Relaxed structures from a DFT study of interstitial H in a stack of amorphous HfO2 and amorphous SiO2 between TiN(001) electrodes with 1.7 more O per nm²

They can include metastable forms and reference structures, such as a clean host or a free molecule. Learned potentials proposed many of the starting structures, and made any amorphous part.

A periodic cell (HHf35N65O122Si24Ti65), relaxed in HSE06:
312
Lattice="10.79 0 0 0 10.79 0 -0.2897 2.055 31.5144" pbc="T T T"
N 10.602 1.182 0.04
N 1.447 3.602 0.036
N 6.401 0.311 0.076
N 3.94 1.973 0.089
N 5.553 4.451 0.064
N 9.718 5.317 0.129
N 7.211 6.888 0.143
N 0.581 7.753 0.057
N 4.692 8.57 0.116
N 8.87 9.429 0.077
N 2.265 10.261 0.079
Ti 4.324 10.65 0.148
Ti 5.982 2.332 0.216
N 8.057 2.771 0.158
Ti 3.495 4.049 0.197
Ti 1.052 5.752 0.197
Ti 5.082 6.527 0.199
Ti 2.66 8.153 0.192
N 8.491 0.72 2.126
Ti 10.587 1.113 2.111
N 1.829 1.547 2.107
Ti 8.171 2.779 2.146
N 10.145 3.211 2.1
N 7.652 4.843 2.13
N 0.989 5.695 2.144
Ti 3.075 6.094 2.127
Ti 7.265 6.947 2.144
N 9.306 7.367 2.123
N 2.646 8.193 2.138
N 6.824 9.02 2.103
N 0.161 9.855 2.078
N 4.341 10.673 2.142
Ti 6.416 0.306 2.183
Ti 3.84 1.944 2.154
N 5.995 2.371 2.155
Ti 1.38 3.54 2.183
N 3.495 4.031 2.154
Ti 5.639 4.461 2.21
Ti 9.654 5.297 2.157
N 5.16 6.524 2.158
Ti 0.52 7.817 2.193
Ti 4.796 8.605 2.205
Ti 8.86 9.423 2.159
Ti 2.24 10.336 2.157
N 10.559 1.142 4.241
Ti 6 2.338 4.234
N 8.071 2.796 4.242
N 1.419 3.625 4.242
Ti 3.488 4.056 4.222
N 9.72 5.28 4.239
Ti 1.051 5.746 4.21
Ti 5.098 6.541 4.223
N 0.582 7.784 4.236
Ti 6.849 9.046 4.245
N 8.908 9.436 4.239
Ti 0.156 9.828 4.202
N 2.244 10.27 4.247
Ti 4.356 10.697 4.209
N 6.414 0.285 4.255
Ti 8.452 0.756 4.344
Ti 1.847 1.543 4.329
N 3.9 1.967 4.256
Ti 10.132 3.233 4.301
N 5.564 4.455 4.26
Ti 7.629 4.825 4.301
N 3.086 6.121 4.279
N 7.238 6.938 4.257
Ti 9.345 7.323 4.332
Ti 2.634 8.166 4.274
N 4.743 8.607 4.257
N 5.991 2.374 6.337
Ti 1.377 3.599 6.312
N 3.487 4.055 6.324
Ti 5.592 4.502 6.297
Ti 9.7 5.305 6.311
N 5.159 6.538 6.331
Ti 0.604 7.819 6.29
Ti 4.787 8.582 6.302
Ti 8.889 9.403 6.326
Ti 2.234 10.325 6.316
Ti 6.44 11.064 6.318
N 8.491 0.711 6.367
Ti 10.578 1.107 6.367
N 1.828 1.57 6.367
Ti 3.882 2.017 6.409
Ti 8.066 2.805 6.382
N 10.121 3.212 6.409
N 7.65 4.866 6.387
N 1.003 5.722 6.367
Ti 7.193 6.935 6.399
N 9.311 7.356 6.403
N 2.682 8.203 6.36
N 6.839 9.022 6.415
N 0.18 9.848 6.397
N 4.337 10.685 6.36
Ti 3.137 6.092 6.451
N 5.544 4.472 8.348
Ti 4.404 10.621 8.335
Ti 8.437 0.702 8.394
Ti 1.806 1.552 8.376
Ti 5.973 2.341 8.398
Ti 10.154 3.326 8.43
N 1.383 3.677 8.424
Ti 3.468 4.105 8.377
Ti 7.603 4.779 8.444
N 9.729 5.272 8.414
Ti 0.992 5.762 8.441
Ti 5.135 6.563 8.409
Ti 9.407 7.325 8.443
N 0.607 7.801 8.429
Ti 2.642 8.257 8.425
N 4.785 8.638 8.388
N 8.947 9.424 8.405
N 2.297 10.295 8.4
N 6.391 11.077 8.443
N 10.579 1.112 8.545
N 3.886 1.964 8.478
N 7.243 6.934 8.534
Ti 0.166 9.771 8.513
N 8.065 2.785 8.588
N 3.086 6.161 8.588
Ti 6.858 9.11 8.558
O 8.52 0.685 10.421
O 5.896 2.479 10.37
O 7.582 4.793 10.461
O 5.191 6.532 10.505
O 9.255 7.128 10.537
O 2.814 8.201 10.462
O 0.509 9.936 10.461
O 1.706 1.963 10.561
Hf 3.872 2.127 10.597
O 10.129 3.085 10.632
O 3.161 4.104 10.556
O 1.038 5.859 10.591
O 7.139 8.941 10.558
Hf 7.19 6.816 10.712
Hf 3.256 6.239 10.772
Hf 7.806 2.767 10.933
Hf 10.608 1.023 10.972
O 3.921 10.907 11.154
Hf 1.095 3.949 11.396
Hf 2.245 9.778 11.645
Hf 10.488 7.034 12.045
Hf 7.872 10.209 12.013
O 6.796 1.191 12.446
O 1.051 11.223 12.527
O 9.336 1.196 12.597
O 4.216 2.317 12.559
O 10.551 5.04 12.65
O 1.387 8.084 12.624
O 2.594 5.464 12.694
O 9.407 8.911 12.657
O 7.948 3.553 12.817
O 7.151 6.75 12.841
O 6.089 9.594 12.946
O 5.114 4.654 13.041
Hf 4.87 11.302 13.234
O 1.586 3.006 13.306
O 4.201 7.604 13.434
O 3.085 10.346 13.645
Hf 3.503 3.804 13.773
Hf 6.829 4.915 13.791
Hf 2.444 7.113 14.045
Hf 8.042 1.813 14.052
Hf 5.986 7.965 14.131
O 10.161 6.996 14.178
Hf 1.734 1.064 14.313
O 8.21 10.44 14.368
Hf 10.425 4.929 14.668
Hf 9.7 9.017 14.67
O 3.629 1.852 14.793
O 5.964 11.589 14.945
O 9.614 3.05 14.994
O 0.09 10.741 15.043
O 6.696 3.245 15.105
O 1.54 5.587 15.116
O 5.922 6.2 15.177
O 8.409 5.27 15.495
O 7.904 8.24 15.54
O 1.777 8.462 15.452
O 4.123 4.095 15.719
O 5.267 9.116 15.748
O 8.167 1.491 16.16
O 1.257 2.053 16.239
Hf 5.052 2.185 16.245
Hf 7.069 10.284 16.224
O 3.387 6.909 16.335
Hf 10.195 1.151 16.593
Hf 3.398 9.199 16.587
Hf 8.148 3.544 16.706
O 10.268 8.026 16.719
O 10.55 5.424 16.806
Hf 4.926 5.614 16.784
O 3.091 11.071 16.842
Hf 1.257 6.853 16.864
Hf 8.568 6.775 16.985
O 9.013 10.248 17.177
O 6.161 3.829 17.474
O 6.095 11.553 17.518
O 9.82 2.864 17.635
O 6.605 6.704 17.644
Hf 2.173 1.769 18.074
O 4.142 2.419 18.105
O 1.608 8.646 18.105
O 6.843 9.254 18.123
O 0.474 11.076 18.099
O 8.551 4.971 18.254
Hf 10.311 9.302 18.411
O 2.116 3.888 18.567
Hf 0.113 4.238 18.618
O 4.332 6.216 18.63
O 4.09 9.01 18.56
O 1.195 6.143 18.777
O 9.022 7.447 18.975
Hf 5.675 7.834 19.043
O 7.549 2.017 19.193
H 0.615 2.421 19.272
Hf 5.844 2.968 19.287
Hf 7.049 10.886 19.305
Hf 2.805 5.525 19.882
Hf 2.489 9.096 19.868
O 2.706 11.34 19.861
O 9 10.247 19.988
Hf 8.383 5.862 20.11
O 5.344 11.914 20.153
O 0.44 9.223 20.402
O 4.555 4.397 20.493
O 10.1 4.666 20.529
O 7.014 4.234 20.558
O 6.262 6.568 20.56
O 3.045 7.429 20.612
O 6.279 9.303 20.613
Si 3.921 11.647 20.88
Si 5.815 5.133 21.219
Si 10.007 9.946 21.241
O 1.69 4.934 21.454
O 4.085 10.16 21.581
O 3.751 2.055 21.948
Si 0.25 4.439 21.924
O 8.383 6.215 22.026
Si 5.644 9.737 22.028
O -0.183 11.223 21.978
O 0.284 2.887 22.342
O 9.309 8.999 22.344
O 6.462 11.04 22.551
O 5.681 5.093 22.812
Si 0.415 12.26 23.053
O 10.356 5.156 23.203
O 5.588 8.661 23.214
O 1.957 11.872 23.377
Si 3.357 1.848 23.536
O 6.528 2.719 23.489
Si 8.905 5.835 23.487
O 0.645 8.386 23.683
Si 9.821 8.567 23.835
Si 6.195 11.976 23.871
Si 6.375 4.247 24.028
O 3.171 9.138 24.059
O 4.595 11.802 24.17
O 7.841 4.885 24.272
O 9.114 7.208 24.312
O 3.19 3.159 24.456
Si 4.603 8.508 24.487
O 10.465 12.108 24.475
O 4.335 6.955 24.824
Si 1.759 8.823 24.776
O 9.551 9.716 24.928
O 7.086 11.473 25.081
O 5.404 4.221 25.329
O 1.247 10.155 25.508
Si -0.221 10.846 25.508
Si 3.864 3.878 25.764
O 1.982 7.617 25.831
O 5.139 9.151 25.873
O 2.991 5.192 26.101
Si 3.319 6.744 26.091
Si 7.172 11.574 26.707
O 7.869 2.203 27.022
O 10.278 11.314 26.991
O 3.777 3.078 27.151
O 7.892 10.209 27.191
O 5.643 11.694 27.228
O 4.047 7.332 27.421
Si 4.945 8.696 27.446
O 8.246 4.814 27.654
O 8.714 7.501 27.673
O 1.703 12.434 27.673
O 10.186 2.986 27.851
Si 8.595 3.263 28.025
Si 7.933 8.881 28.148
Si 0.129 12.347 28.072
O 6.352 8.454 28.153
O 4.193 9.856 28.31
Si 2.853 2.527 28.38
Si 8.568 6.129 28.589
Si 5.009 11.246 28.646
O 3.935 12.365 29.218
O 2.139 3.515 29.421
O 8.119 2.933 29.527
O 9.825 5.662 29.514
O 8.672 9.297 29.52
O 7.369 6.517 29.614
O 6.229 11.047 29.639
O -0.065 11.82 29.558
Ti 8.153 2.798 31.337
Ti 1.649 3.595 31.257
Ti 9.942 5.3 31.328
Ti 8.985 9.366 31.31
Ti 7.28 6.855 31.407
Ti -0.118 11.86 31.408
N 2.791 8.169 31.487
Ti 6.537 11.138 31.48

A periodic cell (HHf35N65O122Si24Ti65), relaxed in HSE06:
312
Lattice="10.79 0 0 0 10.79 0 -0.2897 2.055 31.5144" pbc="T T T"
N 10.544 1.14 0.041
N 1.416 3.59 0.037
N 6.359 0.302 0.067
N 3.904 1.959 0.062
N 8.045 2.77 0.137
N 5.525 4.44 0.052
N 9.685 5.292 0.114
N 7.174 6.872 0.121
N 0.553 7.743 0.058
N 4.657 8.565 0.088
N 8.856 9.434 0.065
N 2.239 10.26 0.102
Ti 4.318 10.625 0.124
Ti 5.932 2.324 0.21
Ti 3.455 4.059 0.181
Ti 1.018 5.712 0.181
Ti 5.063 6.519 0.187
Ti 2.619 8.132 0.185
N 8.449 0.71 2.12
Ti 10.542 1.105 2.118
N 1.798 1.538 2.107
Ti 3.851 1.923 2.14
Ti 8.089 2.766 2.123
N 10.111 3.194 2.09
N 3.46 4.017 2.139
N 7.615 4.834 2.115
N 0.958 5.68 2.125
Ti 3.047 6.092 2.11
N 5.126 6.517 2.138
Ti 7.221 6.923 2.122
N 9.271 7.353 2.094
N 2.612 8.185 2.133
N 6.793 9.009 2.096
N 0.13 9.842 2.081
Ti 2.181 10.313 2.141
N 4.301 10.664 2.138
Ti 6.397 0.31 2.168
N 5.961 2.36 2.152
Ti 1.347 3.527 2.169
Ti 5.611 4.447 2.196
Ti 9.614 5.271 2.163
Ti 0.502 7.817 2.182
Ti 4.743 8.61 2.184
Ti 8.841 9.413 2.156
N 6.373 0.281 4.243
N 10.52 1.131 4.237
Ti 5.939 2.319 4.192
N 8.03 2.786 4.247
N 1.378 3.602 4.219
Ti 3.434 4.048 4.224
N 5.529 4.442 4.241
N 9.681 5.266 4.217
Ti 1.011 5.697 4.219
Ti 5.077 6.533 4.182
N 7.198 6.924 4.234
N 0.545 7.775 4.214
Ti 2.603 8.151 4.236
N 4.707 8.593 4.243
Ti 6.806 9.043 4.226
N 8.865 9.428 4.216
Ti 8.401 0.725 4.324
Ti 1.835 1.554 4.317
N 3.858 1.956 4.267
Ti 10.104 3.203 4.285
Ti 7.603 4.829 4.293
N 3.05 6.106 4.259
Ti 9.292 7.324 4.273
Ti 0.121 9.852 4.269
N 2.208 10.268 4.25
Ti 4.322 10.675 4.261
Ti 10.523 1.098 6.339
N 5.943 2.363 6.328
Ti 1.339 3.602 6.304
N 3.446 4.043 6.308
Ti 5.559 4.467 6.277
N 7.604 4.858 6.349
Ti 9.635 5.287 6.261
N 0.966 5.701 6.332
N 5.123 6.526 6.294
Ti 0.574 7.802 6.268
N 2.643 8.189 6.325
Ti 4.725 8.581 6.285
Ti 8.879 9.404 6.287
N 4.298 10.668 6.348
Ti 6.374 11.063 6.325
N 8.436 0.706 6.362
N 1.793 1.554 6.371
Ti 3.869 1.985 6.433
Ti 7.997 2.807 6.413
N 10.076 3.2 6.383
Ti 3.116 6.118 6.413
Ti 7.143 6.911 6.389
N 9.271 7.344 6.367
N 6.798 9.015 6.374
N 0.135 9.843 6.376
Ti 2.204 10.276 6.381
Ti 3.437 4.063 8.336
N 5.506 4.457 8.34
Ti 4.391 10.606 8.326
Ti 8.375 0.683 8.393
Ti 1.748 1.611 8.395
Ti 5.902 2.344 8.404
Ti 10.11 3.288 8.383
N 1.341 3.651 8.44
Ti 7.58 4.809 8.39
N 9.68 5.268 8.374
Ti 0.915 5.725 8.37
Ti 5.13 6.559 8.371
Ti 9.357 7.32 8.405
N 0.568 7.787 8.402
Ti 2.623 8.179 8.374
N 4.752 8.608 8.357
N 8.884 9.416 8.372
Ti 0.072 9.775 8.418
N 10.528 1.128 8.534
N 3.832 1.951 8.522
N 3.047 6.122 8.489
N 7.219 6.936 8.497
Ti 6.837 9.087 8.472
N 6.354 11.08 8.457
N 8.011 2.783 8.582
N 2.265 10.269 8.69
O 2.884 8.117 10.405
O 0.177 9.912 10.432
O 8.484 0.724 10.462
O 5.825 2.495 10.472
O 7.564 4.83 10.463
O 1.006 5.846 10.531
O 5.177 6.505 10.509
O 9.227 7.155 10.475
O 7.124 8.954 10.549
O 1.648 1.942 10.567
Hf 3.845 2.136 10.644
O 10.076 3.075 10.644
O 3.108 4.057 10.559
Hf 3.252 6.151 10.609
Hf 7.157 6.847 10.645
Hf 7.769 2.855 10.795
Hf 10.567 1.017 10.998
Hf 2.159 9.852 10.951
O 3.964 10.883 11.235
Hf 1.014 3.958 11.304
Hf 10.497 7.089 11.934
Hf 7.875 10.163 11.968
O 1.369 8.235 12.345
O 6.797 1.127 12.528
O 1.29 11.139 12.452
O 10.498 5.087 12.562
O 2.697 5.598 12.612
O 9.442 1.04 12.69
O 3.837 2.186 12.73
O 9.33 8.822 12.691
O 7.989 3.478 12.78
O 7.135 6.71 12.798
O 6.079 9.525 12.907
O 5.115 4.481 13.111
Hf 4.921 11.23 13.151
O 1.393 3.227 13.417
Hf 6.872 4.872 13.723
Hf 2.295 7.226 13.786
Hf 3.403 3.956 13.913
Hf 8.124 1.776 14.009
O 4.135 7.868 13.99
O 10.561 7.019 14.12
Hf 1.793 1.12 14.232
Hf 6.177 7.96 14.178
O 3.303 10.462 14.226
O 8.184 10.398 14.447
Hf -0.093 4.807 14.54
Hf 9.796 8.993 14.657
O 9.725 3.023 14.995
O 1.836 5.548 15.021
O 0.15 10.735 14.983
O 5.863 11.636 15.031
O 3.471 2.169 15.081
O 6.798 3.269 15.107
O 6.063 6.182 15.162
O 8.585 5.263 15.399
O 8.053 8.1 15.436
O 1.75 8.396 15.39
O 4.261 4.292 15.794
O 5.607 9.118 15.805
Hf 3.59 9.233 15.9
O 8.242 1.505 16.127
O 1.289 1.911 16.242
Hf 5.107 2.367 16.209
Hf 7.134 10.431 16.311
Hf 10.254 1.082 16.584
Hf 8.286 3.574 16.603
O 3.535 7.132 16.574
O -0.038 5.383 16.711
O 10.335 7.977 16.701
Hf 5.028 5.786 16.824
Hf 1.439 6.874 16.81
Hf 8.676 6.746 16.88
O 3.277 10.807 16.98
O 9.097 10.188 17.135
O 6.311 3.851 17.509
O 9.856 2.778 17.689
O 6.744 6.771 17.663
O 6.304 11.816 17.732
Hf 2.276 1.451 17.977
O 4.123 2.514 18.087
O 0.531 11.017 18.141
O 8.707 4.971 18.198
O 6.894 9.344 18.183
O 1.478 8.408 18.283
Hf 0.114 4.279 18.521
Hf 10.328 9.202 18.455
O 1.653 5.734 18.577
O 4.493 6.174 18.762
O 4.178 8.964 18.814
O 1.524 3.061 18.972
O 9.129 7.441 18.981
Hf 5.745 7.85 19.105
Hf 5.811 2.924 19.209
O 7.735 1.999 19.5
Hf 7.059 10.811 19.459
Hf 2.527 9.05 19.855
O 2.738 11.244 19.917
O 9.001 10.245 20.031
Hf 2.961 5.583 20.066
Hf 8.434 5.871 20.078
H 8.262 2.408 20.19
O 5.355 11.908 20.191
O 7.101 4.186 20.493
O 4.651 4.308 20.491
O 10.166 4.685 20.49
O 0.431 9.213 20.452
O 6.346 6.525 20.593
O 6.346 9.259 20.71
O 2.995 7.388 20.766
Si 3.937 11.61 20.932
Si 5.925 5.066 21.207
Si 10.019 9.93 21.281
O 1.745 4.912 21.508
O 4.148 10.16 21.679
Si 0.288 4.426 21.913
O 3.751 2.047 21.962
O 8.45 6.174 21.999
O 10.585 11.23 21.999
Si 5.685 9.723 22.113
O 0.267 2.867 22.306
O 9.298 8.992 22.375
O 6.526 11.033 22.577
O 5.74 5.04 22.791
Si 0.419 12.259 23.066
O 10.394 5.133 23.197
O 5.635 8.65 23.293
O 1.96 11.877 23.39
O 6.578 2.698 23.51
Si 8.944 5.815 23.481
Si 3.369 1.841 23.552
O 0.653 8.379 23.696
Si 9.829 8.556 23.858
Si 6.223 11.963 23.9
Si 6.41 4.225 24.046
O 3.185 9.123 24.079
O 4.618 11.796 24.17
O 7.877 4.869 24.264
O 9.131 7.184 24.309
O 3.207 3.151 24.47
Si 4.61 8.498 24.537
O 10.466 12.108 24.483
Si 1.767 8.817 24.791
O 4.345 6.943 24.859
O 9.557 9.705 24.947
O 7.092 11.44 25.108
O 5.419 4.215 25.326
O 1.252 10.155 25.509
Si -0.218 10.843 25.52
Si 3.878 3.873 25.781
O 1.985 7.61 25.847
O 5.124 9.149 25.919
O 2.996 5.183 26.109
Si 3.318 6.735 26.122
Si 7.163 11.558 26.738
O 7.855 2.196 27.018
O 10.276 11.315 26.995
O 3.791 3.079 27.166
O 7.889 10.197 27.214
O 5.625 11.68 27.232
O 4.036 7.322 27.455
Si 4.932 8.689 27.492
O 8.227 4.807 27.636
O 8.698 7.494 27.669
O 1.701 12.449 27.651
O 10.17 2.989 27.842
Si 8.577 3.259 28.024
Si 0.129 12.361 28.065
O 6.341 8.454 28.186
Si 7.928 8.87 28.175
O 4.173 9.852 28.34
Si 2.841 2.536 28.388
Si 8.55 6.116 28.581
Si 4.995 11.244 28.661
O 3.918 12.365 29.225
O 2.11 3.514 29.416
O 8.09 2.924 29.516
O 9.801 5.64 29.506
O 8.674 9.283 29.535
O -0.061 11.822 29.546
O 7.342 6.504 29.592
O 6.229 11.05 29.631
Ti 8.126 2.785 31.332
Ti 1.659 3.601 31.289
Ti 9.884 5.284 31.332
Ti 8.971 9.344 31.342
Ti 7.26 6.848 31.383
Ti -0.196 11.883 31.38
N 2.754 8.153 31.468
Ti 6.509 11.119 31.485

A periodic cell (Hf35N65O122Si24Ti65), relaxed in HSE06:
311
Lattice="10.79 0 0 0 10.79 0 -0.2897 2.055 31.5144" pbc="T T T"
N 10.587 1.183 0.031
N 1.438 3.609 0.03
N 6.393 0.317 0.065
N 3.93 1.982 0.071
N 8.054 2.781 0.141
N 5.545 4.459 0.051
N 9.71 5.321 0.117
N 7.202 6.896 0.131
N 0.573 7.76 0.051
N 4.682 8.576 0.099
N 8.863 9.441 0.068
N 2.256 10.269 0.073
Ti 4.319 10.655 0.139
Ti 5.97 2.341 0.205
Ti 3.485 4.056 0.185
Ti 1.041 5.752 0.186
Ti 5.075 6.537 0.19
Ti 2.648 8.158 0.18
N 8.48 0.728 2.116
Ti 10.572 1.127 2.108
N 1.822 1.554 2.095
Ti 3.842 1.949 2.14
N 5.986 2.377 2.146
Ti 8.149 2.782 2.131
N 10.135 3.216 2.089
N 3.486 4.037 2.141
N 7.642 4.85 2.117
N 0.981 5.702 2.131
Ti 3.071 6.104 2.118
N 5.152 6.531 2.143
Ti 7.249 6.953 2.126
N 9.297 7.372 2.108
N 2.635 8.201 2.126
N 6.815 9.027 2.095
N 0.151 9.861 2.07
Ti 2.226 10.338 2.146
N 4.33 10.682 2.131
Ti 6.41 0.319 2.167
Ti 1.371 3.547 2.171
Ti 5.634 4.465 2.197
Ti 9.641 5.293 2.154
Ti 0.514 7.822 2.181
Ti 4.783 8.617 2.19
Ti 8.855 9.433 2.152
N 6.405 0.293 4.243
N 10.55 1.147 4.232
N 3.889 1.975 4.248
Ti 5.983 2.347 4.215
N 8.06 2.803 4.239
N 1.408 3.628 4.228
Ti 3.474 4.06 4.211
N 5.553 4.463 4.247
N 9.71 5.288 4.224
Ti 1.037 5.75 4.202
Ti 5.094 6.546 4.194
N 7.226 6.944 4.241
N 0.571 7.792 4.22
N 4.733 8.612 4.244
Ti 6.84 9.048 4.244
N 8.896 9.443 4.226
Ti 0.143 9.835 4.2
N 2.234 10.278 4.234
Ti 4.349 10.706 4.196
Ti 8.438 0.757 4.331
Ti 1.845 1.551 4.314
Ti 10.124 3.241 4.289
Ti 7.621 4.842 4.291
N 3.076 6.127 4.27
Ti 9.33 7.329 4.311
Ti 2.624 8.175 4.261
N 5.98 2.383 6.323
Ti 1.367 3.61 6.303
N 3.477 4.06 6.307
Ti 5.581 4.506 6.284
Ti 9.684 5.299 6.286
N 5.148 6.545 6.312
Ti 0.6 7.824 6.278
N 2.672 8.21 6.342
Ti 4.767 8.588 6.286
Ti 8.886 9.422 6.307
Ti 2.222 10.327 6.305
N 4.329 10.694 6.345
Ti 6.435 11.071 6.313
N 8.476 0.721 6.356
Ti 10.554 1.116 6.351
N 1.819 1.577 6.353
Ti 3.885 2.026 6.402
Ti 8.049 2.811 6.394
N 10.109 3.217 6.394
N 7.638 4.872 6.365
N 0.994 5.725 6.352
Ti 3.136 6.101 6.436
Ti 7.171 6.94 6.403
N 9.299 7.361 6.383
N 6.828 9.029 6.392
N 0.17 9.856 6.383
N 5.532 4.482 8.34
Ti 4.402 10.637 8.319
Ti 8.421 0.699 8.383
Ti 1.802 1.548 8.362
Ti 5.954 2.345 8.384
Ti 10.149 3.328 8.406
N 1.372 3.681 8.423
Ti 3.457 4.093 8.357
Ti 7.599 4.807 8.413
N 9.716 5.279 8.396
Ti 0.957 5.768 8.406
Ti 5.133 6.566 8.397
Ti 9.397 7.339 8.416
N 0.599 7.808 8.418
Ti 2.637 8.278 8.395
N 4.769 8.641 8.374
N 8.936 9.43 8.392
N 2.287 10.302 8.404
N 6.382 11.089 8.44
N 10.567 1.123 8.543
N 3.873 1.967 8.469
N 3.068 6.164 8.546
N 7.236 6.943 8.521
Ti 6.838 9.104 8.496
Ti 0.149 9.772 8.475
N 8.053 2.793 8.589
O 8.514 0.697 10.428
O 5.878 2.494 10.387
O 7.578 4.812 10.468
O 5.178 6.542 10.521
O 9.249 7.136 10.522
O 2.806 8.198 10.46
O 0.492 9.938 10.452
O 1.698 1.961 10.56
Hf 3.871 2.132 10.582
O 10.122 3.086 10.642
O 3.147 4.097 10.551
O 1.014 5.858 10.59
O 7.132 8.952 10.557
Hf 3.239 6.223 10.677
Hf 7.171 6.837 10.665
Hf 10.592 1.02 10.948
Hf 7.792 2.817 10.863
O 3.936 10.911 11.164
Hf 1.089 3.932 11.361
Hf 2.236 9.794 11.577
Hf 10.484 7.02 12
Hf 7.865 10.196 11.975
O 6.794 1.168 12.464
O 1.063 11.236 12.508
O 9.363 1.13 12.63
O 4.166 2.308 12.574
O 10.538 5.032 12.64
O 1.363 8.126 12.597
O 2.615 5.489 12.68
O 9.382 8.883 12.651
O 7.97 3.525 12.816
O 7.172 6.728 12.843
O 6.084 9.573 12.948
O 5.134 4.636 13.068
Hf 4.876 11.291 13.213
O 1.56 3.044 13.327
O 4.216 7.628 13.614
O 3.095 10.347 13.659
Hf 3.498 3.821 13.78
Hf 6.859 4.895 13.781
Hf 8.065 1.786 14.018
Hf 2.412 7.12 13.959
Hf 6.071 7.947 14.126
O 10.231 6.984 14.183
Hf 1.746 1.054 14.275
O 8.206 10.411 14.404
Hf 10.482 4.903 14.633
Hf 9.716 9.001 14.638
O 3.615 1.89 14.827
O 9.659 3.032 15.035
O 0.113 10.698 15.041
O 5.949 11.579 14.962
O 6.727 3.236 15.124
O 1.59 5.586 15.123
O 6.005 6.187 15.222
O 8.467 5.242 15.493
O 7.946 8.208 15.547
O 1.849 8.413 15.483
O 4.158 4.129 15.734
O 5.378 9.089 15.773
O 8.196 1.476 16.152
O 1.282 1.973 16.218
Hf 5.071 2.207 16.229
Hf 7.095 10.306 16.242
O 3.452 6.898 16.48
Hf 3.532 9.106 16.517
Hf 10.217 1.115 16.582
Hf 8.186 3.51 16.697
O 10.291 8.032 16.714
O 10.567 5.467 16.825
Hf 4.993 5.609 16.815
Hf 1.325 6.845 16.843
O 3.217 10.979 16.813
Hf 8.617 6.761 16.942
O 9.026 10.256 17.225
O 6.204 3.826 17.491
O 6.114 11.601 17.541
O 9.854 2.799 17.694
O 6.691 6.698 17.724
Hf 2.224 1.56 17.992
O 4.084 2.504 18.093
O 6.843 9.273 18.146
O 0.517 11.052 18.128
O 1.527 8.507 18.222
O 8.611 4.935 18.279
Hf 10.29 9.253 18.444
Hf 0.007 4.311 18.591
O 1.553 5.786 18.619
O 4.069 8.945 18.553
O 4.426 6.166 18.718
O 1.488 3.137 19.007
O 9.117 7.429 18.987
Hf 5.7 7.838 19.074
O 7.551 2.029 19.25
Hf 5.843 2.971 19.289
Hf 7.054 10.899 19.33
Hf 2.477 9.111 19.87
O 2.727 11.262 19.867
O 9 10.242 20.004
Hf 2.921 5.627 20.073
Hf 8.368 5.882 20.122
O 5.324 11.918 20.139
O 0.448 9.241 20.447
O 10.117 4.735 20.545
O 7.016 4.248 20.553
O 4.561 4.401 20.584
O 6.276 6.59 20.621
O 6.284 9.31 20.631
O 3.083 7.472 20.709
Si 3.922 11.636 20.896
Si 5.849 5.141 21.268
Si 10.006 9.968 21.264
O 1.69 5.041 21.534
O 4.103 10.167 21.614
O 3.736 2.059 21.938
Si 0.257 4.483 21.95
O 8.386 6.2 22.042
O 10.58 11.273 21.97
Si 5.659 9.746 22.054
O 0.316 2.919 22.319
O 9.306 9.017 22.36
O 6.476 11.058 22.552
O 5.712 5.111 22.855
Si 0.414 1.503 23.05
O 10.349 5.159 23.239
O 5.601 8.67 23.236
O 1.953 11.886 23.369
Si 3.355 1.859 23.535
O 6.534 2.732 23.507
Si 8.901 5.844 23.516
O 0.64 8.391 23.695
Si 9.818 8.583 23.851
Si 6.2 11.986 23.881
Si 6.387 4.25 24.073
O 3.17 9.145 24.059
O 4.596 11.811 24.158
O 7.852 4.89 24.311
O 9.1 7.227 24.32
O 3.196 3.172 24.451
Si 4.6 8.517 24.5
O 10.464 12.139 24.469
O 4.327 6.963 24.828
Si 1.758 8.839 24.783
O 9.55 9.743 24.927
O 7.082 11.471 25.086
O 5.402 4.227 25.356
O 1.245 10.181 25.495
Si -0.222 10.874 25.507
Si 3.855 3.887 25.775
O 1.981 7.636 25.842
O 5.13 9.16 25.882
O 2.979 5.204 26.095
Si 3.313 6.754 26.1
Si 7.167 11.582 26.717
O 7.862 2.215 27.01
O 10.27 11.335 26.986
O 3.764 3.088 27.154
O 7.889 10.216 27.192
O 5.633 11.702 27.223
O 4.046 7.337 27.427
Si 4.941 8.704 27.458
O 8.238 4.826 27.64
O 8.709 7.511 27.662
O 1.695 12.443 27.664
O 10.178 3.001 27.841
Si 8.586 3.276 28.02
Si 0.122 12.365 28.074
O 6.349 8.466 28.156
Si 7.933 8.888 28.153
O 4.184 9.865 28.311
Si 2.838 2.535 28.386
Si 8.563 6.137 28.582
Si 5.002 11.257 28.647
O 3.925 12.373 29.214
O 2.121 3.524 29.416
O 8.106 2.94 29.515
O 9.818 5.667 29.503
O 8.676 9.305 29.517
O 7.36 6.527 29.599
O 6.229 11.058 29.627
O -0.074 11.829 29.552
Ti 8.147 2.806 31.331
Ti 1.641 3.606 31.267
Ti 9.923 5.305 31.326
Ti 8.984 9.368 31.316
Ti 7.275 6.862 31.396
Ti -0.137 11.875 31.405
N 2.779 8.174 31.475
Ti 6.535 11.147 31.473
